Relaxed surfaces of Ba5Nb3O13 (P63/m)

Miller indices refer to the conventional cell with roughly a = 10.7 Å, c = 8.0 Å. A slab's termination, or an adsorbate's site, needn't be the most stable one. Unless it was free, the lattice is the bulk crystal's, which may come from another functional.

A (0001) slab with H added as an adsorbate (10 Ba, 1 H, 6 Nb and 26 O atoms, net moment 1 μB), relaxed in r2SCAN with the first 25 atoms held:
43
Lattice="10.8602 0 0 -5.4301 9.4052 0 0 0 23.8128" pbc="T T F"
Ba 0 6.27 6.914
O 0.671 3.416 7.227
O -2.808 7.116 7.227
O 2.136 8.279 7.227
Nb 1.794 3.738 8.641
Nb -3.09 5.983 8.641
Nb 1.296 9.09 8.641
O 6.746 1.525 8.665
O 3.377 2.8 8.665
O -1.498 4.974 8.688
O 6.167 5.08 8.665
O 1.871 5.621 8.688
O -0.373 8.215 8.688
O 0 0 8.776
Ba 2.751 0.1 8.764
Ba 9.398 2.332 8.764
Ba 4.141 6.973 8.764
O 0.832 3.263 10.14
O -3.02 7.053 10.14
O 2.188 8.495 10.14
Ba 5.43 3.135 10.613
Ba 0 6.27 10.7
O 3.242 0.911 11.172
O 8.451 2.352 11.172
O 4.598 6.142 11.172
Ba 1.283 2.407 12.542
Ba -3.987 7.091 12.542
Ba 2.704 9.313 12.542
O 5.813 1.182 12.617
O 3.547 3.781 12.616
O -0.733 4.321 12.647
O 6.93 4.443 12.616
O 2.053 6.61 12.648
Nb 4.141 0.314 12.672
Nb 8.518 3.43 12.671
Nb 3.63 5.663 12.671
O -1.321 7.881 12.651
O 0 0.001 12.932
H 0 0.001 13.898
O 3.314 1.133 14.089
O 8.225 2.305 14.088
O 4.751 5.97 14.089
Ba 5.429 3.137 14.395

A (0001) slab with H added as an adsorbate (10 Ba, 1 H, 6 Nb and 26 O atoms, net moment 1 μB), relaxed in r2SCAN with the first 25 atoms held:
43
Lattice="10.8602 0 0 -5.4301 9.4052 0 0 0 23.8128" pbc="T T F"
Ba 0 6.27 6.914
O 0.671 3.416 7.227
O -2.808 7.116 7.227
O 2.136 8.279 7.227
Nb 1.794 3.738 8.641
Nb -3.09 5.983 8.641
Nb 1.296 9.09 8.641
O 6.746 1.525 8.665
O 3.377 2.8 8.665
O -1.498 4.974 8.688
O 6.167 5.08 8.665
O 1.871 5.621 8.688
O -0.373 8.215 8.688
O 0 0 8.776
Ba 2.751 0.1 8.764
Ba 9.398 2.332 8.764
Ba 4.141 6.973 8.764
O 0.832 3.263 10.14
O -3.02 7.053 10.14
O 2.188 8.495 10.14
Ba 5.43 3.135 10.613
Ba 0 6.27 10.7
O 3.242 0.911 11.172
O 8.451 2.352 11.172
O 4.598 6.142 11.172
O -0.771 4.428 12.549
Ba 1.35 2.69 12.587
O 3.527 3.927 12.564
Ba -3.866 6.868 12.571
Ba 2.529 9.3 12.566
Nb 4.053 0.353 12.724
Nb 8.592 3.361 12.707
O 2.004 6.568 12.689
O -1.353 7.919 12.715
O 5.708 1.244 12.757
O 6.945 4.29 12.841
Nb 3.689 5.838 12.762
O 4.662 7.975 13.204
O 8.77 2.098 13.998
O 3.088 1.178 14.06
H 4.717 7.867 14.161
O 4.633 5.627 14.377
Ba 5.149 3.228 14.511

A (0001) slab (10 Ba, 6 Nb and 26 O atoms), relaxed in r2SCAN with the first 25 atoms held:
42
Lattice="10.8602 0 0 -5.4301 9.4052 0 0 0 23.8128" pbc="T T F"
Ba 0 6.27 6.914
O 0.671 3.416 7.227
O -2.808 7.116 7.227
O 2.136 8.279 7.227
Nb 1.794 3.738 8.641
Nb -3.09 5.983 8.641
Nb 1.296 9.09 8.641
O 6.746 1.525 8.665
O 3.377 2.8 8.665
O -1.498 4.974 8.688
O 6.167 5.08 8.665
O 1.871 5.621 8.688
O -0.373 8.215 8.688
O 0 0 8.776
Ba 2.751 0.1 8.764
Ba 9.398 2.332 8.764
Ba 4.141 6.973 8.764
O 0.832 3.263 10.14
O -3.02 7.053 10.14
O 2.188 8.495 10.14
Ba 5.43 3.135 10.613
Ba 0 6.27 10.7
O 3.242 0.911 11.172
O 8.451 2.352 11.172
O 4.598 6.142 11.172
O 0.002 0 12.55
Ba 1.291 2.432 12.55
Ba -3.968 7.072 12.55
Ba 2.681 9.306 12.549
O 5.806 1.188 12.623
O 3.559 3.784 12.625
O -0.737 4.328 12.647
O 6.928 4.431 12.628
O 2.052 6.602 12.648
O -1.314 7.88 12.649
Nb 4.136 0.315 12.671
Nb 8.521 3.423 12.672
Nb 3.636 5.667 12.672
O 3.296 1.127 14.085
O 8.245 2.287 14.085
O 4.758 5.994 14.084
Ba 5.43 3.133 14.402

A (0001) slab (10 Ba, 6 Nb and 26 O atoms), relaxed in HSE06+D4 with the first 25 atoms held:
42
Lattice="10.8602 0 0 -5.4301 9.4052 0 0 0 23.8128" pbc="T T F"
Ba 0 6.27 6.914
O 0.671 3.416 7.227
O -2.808 7.116 7.227
O 2.136 8.279 7.227
Nb 1.794 3.738 8.641
Nb -3.09 5.983 8.641
Nb 1.296 9.09 8.641
O 6.746 1.525 8.665
O 3.377 2.8 8.665
O -1.498 4.974 8.688
O 6.167 5.08 8.665
O 1.871 5.621 8.688
O -0.373 8.215 8.688
O 0 0 8.776
Ba 2.751 0.1 8.764
Ba 9.398 2.332 8.764
Ba 4.141 6.973 8.764
O 0.832 3.263 10.14
O -3.02 7.053 10.14
O 2.188 8.495 10.14
Ba 5.43 3.135 10.613
Ba 0 6.27 10.7
O 3.242 0.911 11.172
O 8.451 2.352 11.172
O 4.598 6.142 11.172
O 0 0 12.534
Ba 1.304 2.426 12.524
Ba -3.981 7.063 12.524
Ba 2.677 9.321 12.524
O 5.795 1.176 12.595
O 3.551 3.799 12.595
O -0.738 4.309 12.629
O 6.945 4.431 12.595
O 2.067 6.612 12.629
O -1.33 7.889 12.629
Nb 4.133 0.311 12.656
Nb 8.524 3.423 12.656
Nb 3.633 5.671 12.656
O 3.311 1.129 14.059
O 8.227 2.303 14.059
O 4.753 5.974 14.059
Ba 5.43 3.135 14.352

A (0001) slab with H added as an adsorbate (10 Ba, 1 H, 6 Nb and 26 O atoms, net moment 1 μB), relaxed in HSE06+D4 with the first 25 atoms held:
43
Lattice="10.8602 0 0 -5.4301 9.4052 0 0 0 23.8128" pbc="T T F"
Ba 0 6.27 6.914
O 0.671 3.416 7.227
O -2.808 7.116 7.227
O 2.136 8.279 7.227
Nb 1.794 3.738 8.641
Nb -3.09 5.983 8.641
Nb 1.296 9.09 8.641
O 6.746 1.525 8.665
O 3.377 2.8 8.665
O -1.498 4.974 8.688
O 6.167 5.08 8.665
O 1.871 5.621 8.688
O -0.373 8.215 8.688
O 0 0 8.776
Ba 2.751 0.1 8.764
Ba 9.398 2.332 8.764
Ba 4.141 6.973 8.764
O 0.832 3.263 10.14
O -3.02 7.053 10.14
O 2.188 8.495 10.14
Ba 5.43 3.135 10.613
Ba 0 6.27 10.7
O 3.242 0.911 11.172
O 8.451 2.352 11.172
O 4.598 6.142 11.172
Ba 1.297 2.403 12.517
Ba -3.999 7.08 12.517
Ba 2.701 9.328 12.517
O 5.802 1.17 12.589
O 3.541 3.797 12.588
O -0.736 4.303 12.632
O 6.946 4.44 12.589
O 2.07 6.616 12.633
O -1.336 7.892 12.636
Nb 4.138 0.313 12.657
Nb 8.521 3.427 12.656
Nb 3.631 5.666 12.656
O 0 0.001 12.901
H 0 0.001 13.863
O 3.328 1.14 14.064
O 8.212 2.313 14.063
O 4.751 5.954 14.064
Ba 5.429 3.137 14.352
